Relaxed point defects in InSiO3 (P-31m)

Each is one defect in a periodic cell, named by the atoms that it adds and removes. Nearby atoms may have rearranged, and its site needn't be the most stable one. Unless it was free, the lattice is the bulk crystal's, which may come from another functional.

One interstitial Si atom (In16O48Si17, charge -2, atomic moments summing to 1.1 μB), loosely relaxed in r2SCAN:
81
Lattice="-4.7497 -8.2267 0 -9.4993 0 0 0 0 -13.6536" pbc="T T T"
Si -11.849 -6.726 -13.585
Si -4.698 -5.395 -13.559
Si -9.555 -2.675 -13.577
Si -7.222 -1.233 -13.554
Si -7.108 -6.671 -13.52
Si -9.516 -5.375 -13.531
Si -4.809 -2.453 -13.497
Si -2.455 -1.158 -13.52
O -5.251 -3.966 -12.682
O -0.955 -1.481 -12.672
O -12.521 -8.088 -12.593
O -5.63 -6.489 -12.555
O -3.257 -5.547 -12.587
O -10.12 -3.992 -12.566
O -8.109 -2.412 -12.571
O -10.398 -6.569 -12.514
O -8.011 -5.48 -12.543
O -5.792 -1.452 -12.468
O -7.59 -8.018 -12.449
O -3.361 -2.269 -12.422
In -9.476 -8.132 -11.502
In -4.822 -8.149 -11.54
In -7.056 -3.919 -11.544
In -2.435 -3.942 -11.516
In -7.144 -4.251 -8.869
In -11.908 -4.251 -8.83
In -9.551 -0.12 -8.846
In -4.811 -0.127 -8.827
O -8.983 -4.251 -7.908
O -13.381 -6.8 -7.808
O -8.63 -6.784 -7.827
O -11.013 -5.846 -7.842
O -6.245 -5.831 -7.844
O -4.235 -4.252 -7.827
O -11.016 -2.653 -7.836
O -6.264 -2.675 -7.845
O -8.651 -1.7 -7.829
O -3.896 -1.704 -7.824
O -6.625 -0.137 -7.807
O -1.863 -0.136 -7.826
Si -11.908 -6.978 -6.782
Si -7.172 -6.984 -6.839
Si -9.549 -5.612 -6.834
Si -4.782 -5.622 -6.816
Si -9.557 -2.905 -6.845
Si -4.801 -2.89 -6.831
Si -7.182 -1.512 -6.843
Si -2.426 -1.512 -6.822
O -10.142 -4.252 -5.956
O -10.402 -6.853 -5.87
O -5.7 -6.813 -5.865
O -12.83 -5.794 -5.854
O -8.036 -5.768 -5.9
O -5.407 -4.26 -5.874
O -8.073 -2.706 -5.889
O -3.326 -2.702 -5.871
O -10.437 -1.683 -5.862
O -5.718 -1.717 -5.893
O -2.996 -0.131 -5.873
O -7.757 -0.147 -5.839
In -9.555 -0.129 -4.762
In -7.226 -4.22 -4.713
In -4.747 -0.304 -4.705
In -2.6 -4.19 -4.489
In -9.983 -5.229 -3.191
O -3.793 -3.289 -2.881
In -9.61 -7.9 -2.085
In -4.781 -8.092 -2.025
In -7.061 -3.947 -2.049
Si -3.32 -3.53 -1.37
O -11.353 -8.13 -0.869
O -3.864 -6.579 -0.884
O -6.168 -5.494 -0.895
O -8.932 -3.983 -0.87
O -1.878 -2.556 -0.89
O -8.717 -1.467 -0.916
O -6.533 -8.072 -0.846
O -8.56 -6.544 -0.777
O -10.943 -5.57 -0.844
O -6.286 -2.404 -0.833
O -4.003 -1.09 -0.67

One interstitial Si atom (In16O48Si17, charge -4), loosely relaxed in r2SCAN:
81
Lattice="-4.7497 -8.2267 0 -9.4993 0 0 0 0 -13.6536" pbc="T T T"
Si -2.332 -1.388 -13.596
O -12.476 -8.223 -13.091
O -10.338 -6.759 -13.101
O -12.686 -5.644 -13.076
O -5.562 -6.69 -12.814
O -7.989 -5.665 -12.796
O -10.065 -4.162 -12.83
O -5.311 -4.142 -12.792
O -7.963 -2.578 -12.8
O -5.631 -1.537 -12.841
O -7.736 -8.22 -12.746
O -3.216 -2.649 -12.746
O -10.298 -1.51 -12.739
In -7.096 -4.125 -11.663
In -9.718 -8.16 -11.581
In -13.899 -7.981 -11.529
In -11.754 -4.479 -11.542
Si -11.731 -6.849 -10.309
In -9.506 -8.216 -8.898
In -2.47 -4.007 -8.891
In -0.099 -0.047 -8.881
In -7.159 -4.096 -8.83
O -8.683 -6.654 -7.654
O -6.287 -5.651 -7.688
O -8.937 -4.084 -7.682
O -6.271 -2.567 -7.668
O -6.601 -8.207 -7.638
O -3.937 -6.744 -7.577
O -11.077 -5.558 -7.558
O -4.204 -4.133 -7.641
O -1.502 -2.539 -7.631
O -3.902 -1.557 -7.623
O -8.621 -1.51 -7.646
O -11.243 -8.217 -7.546
Si -11.916 -6.841 -6.677
Si -7.2 -6.849 -6.717
Si -9.563 -5.454 -6.706
Si -4.795 -5.499 -6.7
Si -4.774 -2.753 -6.7
Si -9.527 -2.701 -6.708
Si -2.42 -1.361 -6.698
Si -7.144 -1.348 -6.684
O -7.739 -8.216 -5.701
O -5.75 -6.62 -5.702
O -8.085 -5.668 -5.722
O -10.043 -4.069 -5.692
O -5.352 -4.118 -5.715
O -8.063 -2.521 -5.708
O -3.312 -2.544 -5.689
O -5.698 -1.62 -5.678
O -0.944 -1.545 -5.698
O -12.445 -8.224 -5.641
O -10.455 -6.601 -5.649
O -3.359 -5.703 -5.649
In -4.799 -8.185 -4.708
In -7.166 -4.107 -4.716
In -2.384 -4.123 -4.721
In -4.812 0 -4.711
In -7.092 -4.135 -2.086
In -2.379 -4.026 -2.083
In -9.527 -0.092 -2.08
In -4.611 -0.027 -2.085
O -13.33 -6.637 -1.314
O -10.895 -5.687 -1.324
O -6.547 -0.053 -1.327
O -8.48 -6.621 -1.152
O -8.552 -1.669 -1.153
O -6.19 -5.712 -1.092
O -8.91 -4.107 -1.099
O -4.224 -4.093 -1.141
O -6.162 -2.566 -1.11
O -10.931 -2.524 -1.037
O -3.776 -1.599 -1.041
O -1.8 -0.03 -1.032
Si -11.834 -6.869 -0.364
Si -9.465 -5.493 -0.197
Si -4.715 -5.503 -0.184
Si -7.082 -1.389 -0.203
Si -4.687 -2.75 -0.05
Si -7.086 -6.894 -0.046
Si -9.483 -2.737 -0.045

One interstitial Si atom (In16O48Si17, charge +3, atomic moments summing to 0.6 μB), loosely relaxed in r2SCAN:
81
Lattice="-4.7497 -8.2267 0 -9.4993 0 0 0 0 -13.6536" pbc="T T T"
Si -4.782 -5.487 -13.65
Si -7.182 -6.843 -13.638
Si -9.522 -5.501 -13.629
Si -9.547 -2.822 -13.628
Si -4.794 -2.769 -13.633
Si -2.484 -1.41 -13.646
O -5.56 -6.931 -12.773
O -7.988 -0.04 -12.752
O -2.998 -0.019 -12.764
O -10.45 -6.69 -12.663
O -3.289 -5.673 -12.745
O -3.304 -2.564 -12.654
O -0.811 -1.386 -12.73
O -8.038 -5.71 -12.616
O -5.344 -4.166 -12.632
O -10.114 -4.113 -12.63
O -8.087 -2.517 -12.599
O -5.701 -1.555 -12.637
In -9.468 -8.216 -11.532
In -7.12 -4.166 -11.508
In -2.461 -4.183 -11.525
In -8.961 -1.017 -11.052
In -9.438 -8.089 -8.836
In -2.339 -3.959 -8.835
In -7.11 -3.946 -8.808
In -4.721 -8.099 -8.674
O -6.581 -8.062 -7.863
O -3.795 -6.486 -7.862
O -11.255 -8.081 -7.822
O -8.578 -6.497 -7.815
O -10.936 -5.513 -7.794
O -6.19 -5.52 -7.833
O -8.906 -3.957 -7.782
O -4.137 -3.957 -7.798
O -6.171 -2.407 -7.795
O -1.426 -2.393 -7.824
O -8.514 -1.463 -7.797
O -3.804 -1.427 -7.795
Si -11.816 -6.708 -6.847
Si -7.114 -6.691 -6.841
Si -9.471 -5.324 -6.814
Si -4.722 -5.319 -6.849
Si -9.46 -2.585 -6.796
Si -4.7 -2.592 -6.812
Si -7.065 -1.235 -6.809
Si -2.333 -1.223 -6.824
O -12.393 -8.073 -5.881
O -7.659 -8.07 -5.863
O -5.623 -6.508 -5.902
O -3.262 -5.563 -5.865
O -0.835 -1.343 -5.907
O -10.366 -6.506 -5.837
O -7.995 -5.523 -5.848
O -5.273 -3.966 -5.836
O -10.044 -3.948 -5.818
O -7.983 -2.399 -5.806
O -3.221 -2.401 -5.828
O -5.602 -1.416 -5.837
In -9.456 -8.071 -4.815
In -4.64 -7.936 -4.796
In -7.081 -3.975 -4.81
In -2.369 -4.006 -4.821
In -10.246 -1.467 -2.87
In -9.558 -8.205 -2.111
In -7.115 -4.194 -2.115
In -2.481 -4.201 -2.143
O -8.606 -6.672 -0.975
O -10.997 -5.683 -1.003
O -4.236 -4.149 -0.982
O -3.891 -1.573 -1
O -1.587 -0.085 -0.978
O -13.469 -6.879 -0.939
O -6.273 -5.675 -0.899
O -8.906 -4.095 -0.932
O -6.307 -2.595 -0.939
O -1.539 -2.626 -0.896
O -8.763 -1.408 -0.927
O -6.553 -0.013 -0.907
Si -4.792 -8.192 -0.121
Si -11.864 -6.825 -0.028
Si -7.095 -1.39 -0.02

One interstitial Si atom (In16O48Si17, charge +1, atomic moments summing to 0.5 μB), loosely relaxed in r2SCAN:
81
Lattice="-4.7497 -8.2267 0 -9.4993 0 0 0 0 -13.6536" pbc="T T T"
Si -9.532 -5.56 -13.65
O -10.439 -6.741 -12.681
O -5.686 -6.746 -12.695
O -12.819 -5.755 -12.696
O -8.055 -5.751 -12.667
O -10.111 -4.19 -12.664
O -5.356 -4.193 -12.703
O -3.304 -2.655 -12.736
O -8.063 -2.621 -12.686
O -10.437 -1.637 -12.7
O -5.681 -1.641 -12.685
O -7.731 -0.078 -12.694
O -2.981 -0.087 -12.694
In -9.535 -0.081 -11.657
In -11.92 -4.231 -11.621
In -7.147 -4.175 -11.627
In -4.778 -0.087 -11.638
In -2.871 -2.98 -9.254
Si -11.891 -6.127 -9.232
In -9.552 -0.104 -8.955
In -9.469 -8.165 -8.933
In -7.09 -4.056 -8.921
O -13.191 -6.605 -8.071
O -10.966 -5.704 -7.865
O -6.146 -5.626 -7.86
O -6.527 -8.195 -7.811
O -8.555 -6.63 -7.817
O -8.885 -4.076 -7.826
O -4.121 -4.024 -7.807
O -6.188 -2.528 -7.776
O -1.454 -2.47 -7.788
O -8.559 -1.515 -7.789
O -3.82 -1.507 -7.772
O -11.205 -8.209 -7.706
Si -7.051 -6.806 -6.86
Si -4.695 -5.4 -6.879
Si -9.401 -5.431 -6.839
Si -9.476 -2.723 -6.839
Si -4.731 -2.711 -6.762
Si -7.095 -1.369 -6.792
Si -2.309 -1.317 -6.751
Si -11.759 -6.885 -6.681
O -5.522 -6.665 -5.963
O -12.722 -5.672 -5.935
O -7.925 -5.617 -5.883
O -10.058 -4.106 -5.891
O -12.434 -8.199 -5.811
O -7.624 -8.162 -5.823
O -10.307 -6.61 -5.821
O -5.264 -4.103 -5.827
O -7.999 -2.543 -5.845
O -3.248 -2.49 -5.799
O -10.349 -1.54 -5.814
O -5.63 -1.546 -5.791
In -11.839 -4.095 -4.783
In -9.412 -8.221 -4.726
In -4.755 -8.187 -4.731
In -7.081 -4.071 -4.737
In -11.908 -4.194 -2.053
In -7.158 -4.184 -2.041
In -9.541 -0.075 -2.041
In -4.779 -0.06 -2.046
O -13.381 -6.742 -1.002
O -8.634 -6.734 -0.978
O -6.264 -5.757 -0.998
O -11.006 -5.746 -0.985
O -8.957 -4.191 -0.974
O -4.226 -4.197 -1.025
O -10.998 -2.63 -1.011
O -6.259 -2.623 -0.993
O -8.629 -1.638 -0.999
O -3.887 -1.636 -1.016
O -6.584 -0.073 -0.999
O -1.847 -0.078 -1.002
Si -11.909 -6.932 -0.018
Si -7.162 -6.936 -0.01
Si -4.788 -5.561 -0.029
Si -9.536 -2.816 -0.013
Si -4.779 -2.822 -0.03
Si -2.414 -1.459 -0.029
Si -7.156 -1.446 -0.017

One interstitial Si atom (In16O48Si17, charge -1, atomic moments summing to 0.6 μB), loosely relaxed in r2SCAN:
81
Lattice="-4.7497 -8.2267 0 -9.4993 0 0 0 0 -13.6536" pbc="T T T"
Si -11.868 -6.861 -13.633
Si -9.544 -5.526 -13.561
Si -9.605 -2.794 -13.627
Si -7.225 -1.387 -13.605
Si -7.151 -6.834 -13.523
Si -4.767 -5.586 -13.515
Si -4.798 -2.659 -13.53
Si -2.448 -1.307 -13.491
O -5.282 -4.135 -12.707
O -12.533 -8.225 -12.648
O -8.038 -5.614 -12.586
O -3.271 -5.649 -12.648
O -10.151 -4.137 -12.629
O -8.123 -2.564 -12.639
O -0.953 -1.607 -12.635
O -7.648 -8.172 -12.455
O -10.436 -6.7 -12.548
O -5.669 -6.663 -12.542
O -3.36 -2.461 -12.463
O -5.792 -1.611 -12.522
In -7.108 -4.045 -11.552
In -2.423 -4.092 -11.513
In -9.539 -0.075 -11.513
In -4.79 -0.047 -11.508
In -9.555 -8.211 -8.82
In -7.136 -4.13 -8.843
In -2.386 -4.13 -8.813
In -0.045 -0.017 -8.814
O -8.63 -6.664 -7.774
O -3.876 -6.682 -7.79
O -10.998 -5.71 -7.793
O -6.241 -5.7 -7.8
O -8.96 -4.122 -7.849
O -4.222 -4.124 -7.829
O -6.255 -2.55 -7.813
O -1.495 -2.526 -7.826
O -8.63 -1.575 -7.782
O -3.883 -1.557 -7.815
O -6.606 -0.005 -7.768
O -1.85 0.001 -7.776
Si -7.164 -6.852 -6.794
Si -11.906 -6.847 -6.763
Si -9.537 -5.469 -6.788
Si -4.766 -5.495 -6.807
Si -9.542 -2.775 -6.807
Si -4.773 -2.75 -6.834
Si -7.163 -1.383 -6.806
Si -2.415 -1.385 -6.808
O -10.124 -4.111 -5.889
O -5.355 -4.121 -5.866
O -3.303 -2.577 -5.886
O -5.688 -1.583 -5.857
O -10.411 -6.699 -5.82
O -5.688 -6.672 -5.823
O -3.32 -5.662 -5.834
O -8.032 -5.642 -5.848
O -8.055 -2.571 -5.836
O -0.932 -1.56 -5.841
O -7.736 -0.013 -5.804
O -2.987 -0.006 -5.815
In -0.049 -0.009 -4.755
In -7.124 -4.089 -4.739
In -4.777 -0.085 -4.729
In -2.594 -4.024 -4.495
In -10.044 -5.211 -3.078
O -3.773 -2.875 -2.979
In -9.557 -8.191 -2.048
In -4.824 -8.205 -2.023
In -7.131 -4.122 -2.044
Si -3.232 -3.553 -1.607
O -8.73 -1.593 -0.955
O -3.893 -6.659 -0.913
O -10.931 -5.76 -0.924
O -6.192 -5.643 -0.898
O -8.982 -4.121 -0.93
O -6.275 -2.564 -0.889
O -1.791 -2.612 -0.906
O -6.618 -0.045 -0.926
O -6.557 -8.209 -0.83
O -8.591 -6.709 -0.814
O -3.98 -1.304 -0.677

One interstitial Si atom (In16O48Si17, charge -3, atomic moments summing to 0.6 μB), loosely relaxed in r2SCAN:
81
Lattice="-4.7497 -8.2267 0 -9.4993 0 0 0 0 -13.6536" pbc="T T T"
Si -2.317 -1.388 -13.609
O -10.33 -6.756 -12.986
O -12.688 -5.645 -13.002
O -7.71 -0.004 -12.994
O -5.563 -6.685 -12.778
O -10.05 -4.154 -12.763
O -5.291 -4.136 -12.76
O -7.959 -2.574 -12.756
O -5.615 -1.545 -12.785
O -7.976 -5.677 -12.749
O -3.204 -2.638 -12.729
O -10.294 -1.511 -12.718
O -2.959 0.001 -12.726
In -9.605 -8.205 -11.563
In -7.078 -4.125 -11.645
In -13.966 -8.02 -11.513
In -11.789 -4.381 -11.529
Si -11.729 -6.823 -10.413
In -2.503 -3.896 -8.902
In -0.172 -0.097 -8.884
In -4.696 -0.038 -8.895
In -7.167 -4.098 -8.848
O -11.256 -8.219 -7.659
O -8.685 -6.658 -7.709
O -3.949 -6.739 -7.676
O -6.299 -5.657 -7.722
O -11.088 -5.56 -7.669
O -8.953 -4.081 -7.726
O -4.225 -4.127 -7.679
O -6.272 -2.565 -7.706
O -8.631 -1.524 -7.687
O -6.633 -8.213 -7.648
O -1.505 -2.513 -7.638
O -3.896 -1.574 -7.63
Si -11.927 -6.838 -6.774
Si -9.579 -5.451 -6.771
Si -4.808 -5.505 -6.751
Si -7.21 -6.845 -6.733
Si -4.79 -2.758 -6.708
Si -9.532 -2.705 -6.722
Si -2.427 -1.359 -6.674
Si -7.148 -1.349 -6.741
O -8.098 -5.661 -5.768
O -12.45 -8.217 -5.734
O -7.763 -8.21 -5.707
O -10.471 -6.606 -5.742
O -5.745 -6.631 -5.738
O -3.36 -5.704 -5.731
O -10.073 -4.081 -5.741
O -5.372 -4.123 -5.743
O -3.319 -2.561 -5.695
O -8.064 -2.529 -5.745
O -5.706 -1.597 -5.72
O -0.94 -1.535 -5.701
In -9.596 -8.199 -4.731
In -4.771 -8.175 -4.726
In -11.895 -4.154 -4.728
In -7.182 -4.113 -4.725
In -7.092 -4.129 -2.073
In -2.354 -4.059 -2.071
In -9.499 -0.081 -2.071
In -4.624 -0.021 -2.071
O -13.317 -6.651 -1.24
O -10.887 -5.69 -1.222
O -6.526 -0.047 -1.235
O -8.489 -6.637 -1.102
O -6.184 -5.699 -1.063
O -4.198 -4.096 -1.113
O -6.162 -2.568 -1.068
O -8.545 -1.655 -1.111
O -8.892 -4.117 -1.044
O -10.922 -2.542 -1.015
O -3.775 -1.587 -1.022
O -1.778 -0.026 -1.019
Si -11.826 -6.874 -0.272
Si -9.453 -5.499 -0.126
Si -4.704 -5.499 -0.147
Si -7.077 -1.389 -0.147
Si -7.073 -6.887 -0.035
Si -4.682 -2.75 -0.039
Si -9.469 -2.743 -0.02

One interstitial O atom (In16O49Si16, charge +2), loosely relaxed in r2SCAN:
81
Lattice="-4.7497 -8.2267 0 -9.4993 0 0 0 0 -13.6536" pbc="T T T"
O -10.449 -6.671 -12.701
O -8.065 -5.668 -12.7
O -3.288 -5.623 -12.71
O -10.108 -4.136 -12.718
O -5.357 -4.083 -12.72
O -8.039 -2.594 -12.708
O -3.316 -2.551 -12.697
O -5.7 -1.547 -12.7
O -12.547 -8.219 -12.595
O -7.664 -8.223 -12.619
O -5.716 -6.551 -12.628
O -0.968 -1.668 -12.626
In -5.097 -8.223 -11.766
In -9.537 -8.223 -11.604
In -7.136 -4.129 -11.6
In -2.388 -4.09 -11.591
O -12.598 -8.207 -11.097
In -11.844 -4.134 -8.915
In -7.094 -4.099 -8.906
In -4.715 -0.004 -8.904
In -9.405 -0.004 -8.55
O -13.264 -6.579 -7.902
O -8.514 -1.655 -7.904
O -1.815 -0.003 -7.919
O -8.565 -6.671 -7.829
O -10.924 -5.671 -7.821
O -6.185 -5.666 -7.842
O -8.884 -4.132 -7.818
O -4.134 -4.102 -7.819
O -10.934 -2.567 -7.843
O -6.174 -2.562 -7.819
O -3.815 -1.563 -7.829
O -6.525 -0.004 -7.845
Si -7.1 -6.832 -6.861
Si -2.349 -1.402 -6.862
Si -11.802 -6.851 -6.848
Si -9.458 -5.493 -6.845
Si -4.724 -5.449 -6.849
Si -9.471 -2.784 -6.849
Si -4.708 -2.741 -6.845
Si -7.054 -1.384 -6.847
O -10.357 -6.681 -5.86
O -5.59 -6.701 -5.93
O -12.744 -5.691 -5.889
O -7.983 -5.68 -5.86
O -10.039 -4.122 -5.854
O -5.287 -4.113 -5.852
O -3.232 -2.554 -5.862
O -7.994 -2.544 -5.888
O -5.607 -1.553 -5.859
O -10.339 -1.533 -5.93
O -7.708 -0.004 -5.931
O -2.886 -0.004 -5.905
In -11.85 -4.132 -4.808
In -7.099 -4.103 -4.805
In -9.468 -0.004 -4.786
In -4.684 -0.003 -4.798
In -9.598 -8.221 -2.07
In -4.776 -8.223 -2.076
In -7.139 -4.137 -2.105
In -2.389 -4.082 -2.099
O -8.636 -6.699 -0.987
O -10.987 -5.672 -1.042
O -6.246 -5.679 -0.991
O -8.941 -4.123 -1.027
O -4.193 -4.093 -1.028
O -6.239 -2.547 -1.041
O -1.497 -2.539 -0.989
O -3.888 -1.516 -0.986
O -11.412 -8.223 -0.904
O -6.531 -8.223 -0.92
O -3.899 -6.681 -0.944
O -8.649 -1.536 -0.939
Si -11.89 -6.756 -0.041
Si -7.175 -6.832 -0.024
Si -9.521 -5.487 -0.027
Si -4.764 -5.429 -0.029
Si -9.514 -2.79 -0.027
Si -4.77 -2.73 -0.027
Si -7.139 -1.463 -0.041
Si -2.429 -1.385 -0.022

One interstitial O atom (In16O49Si16, charge -2), loosely relaxed in r2SCAN:
81
Lattice="-4.7497 -8.2267 0 -9.4993 0 0 0 0 -13.6536" pbc="T T T"
Si -4.679 -2.821 -13.605
Si -2.372 -1.49 -13.608
O -10.323 -6.837 -12.958
O -7.983 -5.763 -12.761
O -10.036 -4.27 -12.753
O -7.673 -0.099 -12.759
O -5.595 -6.759 -12.699
O -12.687 -5.8 -12.748
O -5.302 -4.219 -12.674
O -8.004 -2.666 -12.699
O -3.239 -2.651 -12.695
O -10.35 -1.65 -12.676
O -5.636 -1.621 -12.715
O -2.932 -0.061 -12.716
In -7.112 -4.231 -11.619
In -9.437 -0.089 -11.622
In -4.76 -0.014 -11.573
In -11.413 -4.939 -11.308
O -10.474 -6.541 -10.386
In -4.81 -8.121 -8.876
In -9.647 -8.001 -8.942
In -7.214 -4.027 -8.884
In -2.468 -3.985 -8.892
O -6.609 -8.118 -7.78
O -3.934 -6.571 -7.758
O -6.309 -5.568 -7.772
O -8.992 -4.01 -7.756
O -4.252 -4.017 -7.769
O -6.318 -2.465 -7.783
O -1.549 -2.457 -7.77
O -8.675 -1.451 -7.773
O -11.373 -8.112 -7.731
O -8.688 -6.564 -7.727
O -11.08 -5.521 -7.662
O -3.935 -1.443 -7.749
Si -7.21 -6.756 -6.793
Si -11.948 -6.747 -6.764
Si -9.585 -5.383 -6.762
Si -4.831 -5.382 -6.791
Si -9.577 -2.638 -6.791
Si -4.821 -2.631 -6.817
Si -7.195 -1.263 -6.797
Si -2.464 -1.271 -6.816
O -12.528 -8.129 -5.791
O -7.754 -8.129 -5.81
O -5.735 -6.562 -5.807
O -8.098 -5.572 -5.788
O -3.382 -5.589 -5.776
O -10.122 -3.996 -5.774
O -5.402 -4.008 -5.824
O -3.349 -2.459 -5.804
O -8.102 -2.443 -5.81
O -5.737 -1.479 -5.812
O -0.981 -1.457 -5.824
O -10.478 -6.566 -5.745
In -9.56 -8.158 -4.752
In -7.193 -4.003 -4.752
In -4.839 -8.132 -4.749
In -2.453 -4.015 -4.748
In -7.057 -4.205 -2.055
In -11.884 -4.136 -2.054
In -9.482 -0.119 -2.059
In -4.711 -0.11 -2.068
O -10.942 -5.763 -1.161
O -13.325 -6.75 -1.051
O -8.504 -6.73 -1.117
O -8.895 -4.194 -1.055
O -6.578 -0.131 -1.115
O -6.161 -5.772 -1.01
O -4.163 -4.202 -0.99
O -6.182 -2.662 -0.985
O -10.935 -2.628 -0.992
O -8.576 -1.68 -1.011
O -3.815 -1.654 -1.028
O -1.756 -0.108 -0.987
Si -11.837 -6.966 -0.142
Si -9.453 -5.591 -0.145
Si -7.076 -6.96 -0.044
Si -4.692 -5.564 -0.01
Si -9.489 -2.85 -0.013
Si -7.09 -1.483 -0.042

One interstitial O atom (In16O49Si16, charge +1, atomic moments summing to 0.8 μB), loosely relaxed in r2SCAN:
81
Lattice="-4.7497 -8.2267 0 -9.4993 0 0 0 0 -13.6536" pbc="T T T"
O -7.702 -8.225 -12.666
O -10.401 -6.651 -12.721
O -5.651 -6.651 -12.667
O -12.749 -5.653 -12.708
O -8.015 -5.665 -12.701
O -10.066 -4.111 -12.705
O -5.315 -4.112 -12.704
O -7.999 -2.569 -12.707
O -3.264 -2.559 -12.701
O -10.4 -1.57 -12.667
O -5.651 -1.571 -12.72
O -12.475 -8.224 -12.623
In -9.563 -8.223 -11.609
In -11.856 -4.108 -11.598
In -7.107 -4.116 -11.599
In -4.982 -8.223 -11.533
O -12.139 -8.223 -11.196
In -7.134 -4.116 -8.897
In -2.384 -4.113 -8.9
In -4.762 -0.001 -8.883
In -0.01 -0.001 -8.805
O -8.61 -6.667 -7.83
O -3.855 -6.656 -7.838
O -10.983 -5.673 -7.828
O -6.234 -5.677 -7.826
O -8.936 -4.115 -7.828
O -4.185 -4.115 -7.828
O -6.233 -2.556 -7.829
O -1.485 -2.55 -7.827
O -8.604 -1.574 -7.838
O -3.86 -1.562 -7.83
O -6.57 -0.001 -7.841
O -1.828 -0.001 -7.825
Si -11.878 -6.855 -6.847
Si -7.14 -6.852 -6.839
Si -9.513 -5.484 -6.849
Si -4.764 -5.478 -6.845
Si -9.513 -2.752 -6.845
Si -4.762 -2.746 -6.849
Si -7.128 -1.376 -6.848
Si -2.39 -1.378 -6.839
O -10.41 -6.673 -5.87
O -5.658 -6.672 -5.87
O -8.039 -5.675 -5.867
O -3.285 -5.678 -5.87
O -10.085 -4.116 -5.866
O -5.335 -4.114 -5.866
O -8.035 -2.553 -5.872
O -3.289 -2.555 -5.867
O -5.66 -1.558 -5.87
O -0.908 -1.557 -5.87
O -7.717 -0.002 -5.88
O -2.961 -0.002 -5.863
In -7.138 -4.116 -4.81
In -2.39 -4.115 -4.807
In -4.765 -0.002 -4.798
In -0.01 -0.002 -4.796
In -9.513 -8.225 -2.073
In -4.763 -8.225 -2.08
In -7.115 -4.162 -2.1
In -2.365 -4.06 -2.103
O -6.542 -8.224 -0.969
O -13.341 -6.697 -0.963
O -8.594 -6.664 -1.007
O -6.202 -5.69 -0.993
O -10.955 -5.646 -1.046
O -8.906 -4.101 -1.011
O -4.156 -4.12 -1.012
O -6.205 -2.575 -1.044
O -10.952 -2.532 -0.994
O -3.844 -1.557 -1.005
O -8.591 -1.523 -0.961
O -11.329 -8.224 -0.943
Si -11.837 -6.766 -0.07
Si -7.087 -1.456 -0.069
Si -7.132 -6.851 -0.017
Si -9.477 -5.467 -0.033
Si -4.734 -5.477 -0.016
Si -4.727 -2.755 -0.032
Si -9.484 -2.745 -0.016
Si -2.382 -1.37 -0.016

One interstitial O atom (In16O49Si16, charge -1, atomic moments summing to 0.7 μB), loosely relaxed in r2SCAN:
81
Lattice="-4.7497 -8.2267 0 -9.4993 0 0 0 0 -13.6536" pbc="T T T"
Si -4.678 -2.825 -13.585
Si -2.372 -1.494 -13.585
O -10.367 -6.76 -12.918
O -5.609 -6.751 -12.691
O -12.707 -5.796 -12.742
O -8.001 -5.76 -12.744
O -10.032 -4.252 -12.742
O -5.308 -4.213 -12.662
O -3.237 -2.658 -12.661
O -8.007 -2.648 -12.689
O -10.355 -1.641 -12.662
O -5.637 -1.62 -12.668
O -7.667 -0.082 -12.742
O -2.936 -0.061 -12.669
In -9.532 -8.205 -11.661
In -7.12 -4.221 -11.623
In -9.441 -0.077 -11.62
In -11.411 -4.948 -11.345
O -10.377 -6.731 -10.342
In -4.794 -8.125 -8.885
In -2.428 -4.053 -8.869
In -7.218 -4.039 -8.882
In -9.643 -8.011 -8.843
O -6.605 -8.119 -7.806
O -3.92 -6.572 -7.768
O -6.295 -5.572 -7.78
O -8.998 -4.018 -7.767
O -4.239 -4.016 -7.807
O -6.316 -2.467 -7.806
O -1.553 -2.466 -7.806
O -8.677 -1.462 -7.779
O -3.94 -1.432 -7.811
O -11.396 -8.129 -7.74
O -8.662 -6.55 -7.74
O -11.053 -5.565 -7.681
Si -11.948 -6.759 -6.754
Si -7.191 -6.755 -6.798
Si -9.572 -5.387 -6.753
Si -4.819 -5.385 -6.807
Si -9.577 -2.648 -6.806
Si -4.827 -2.638 -6.847
Si -7.205 -1.278 -6.797
Si -2.453 -1.267 -6.847
O -3.353 -2.45 -5.863
O -12.531 -8.137 -5.79
O -7.756 -8.133 -5.839
O -10.465 -6.584 -5.756
O -5.722 -6.57 -5.819
O -8.087 -5.572 -5.791
O -3.365 -5.578 -5.795
O -10.138 -4.003 -5.794
O -5.387 -4.01 -5.85
O -8.1 -2.458 -5.817
O -5.729 -1.479 -5.839
O -0.985 -1.467 -5.849
In -9.549 -8.173 -4.754
In -4.846 -8.149 -4.752
In -7.169 -4.006 -4.753
In -2.465 -3.991 -4.752
In -7.047 -4.175 -2.05
In -2.397 -4.115 -2.062
In -9.518 -0.116 -2.051
In -4.703 -0.123 -2.071
O -10.955 -5.743 -1.159
O -8.532 -6.741 -1.083
O -6.554 -0.114 -1.083
O -13.341 -6.748 -1.048
O -6.182 -5.761 -1.001
O -8.891 -4.178 -1.048
O -4.169 -4.195 -0.978
O -10.939 -2.62 -0.978
O -6.18 -2.641 -0.955
O -8.577 -1.658 -1.001
O -3.821 -1.647 -0.985
O -1.781 -0.102 -0.957
Si -11.856 -6.949 -0.152
Si -9.459 -5.565 -0.152
Si -7.089 -6.947 -0.027
Si -4.713 -5.559 -0.006
Si -9.486 -2.83 -0.006
Si -7.096 -1.465 -0.027
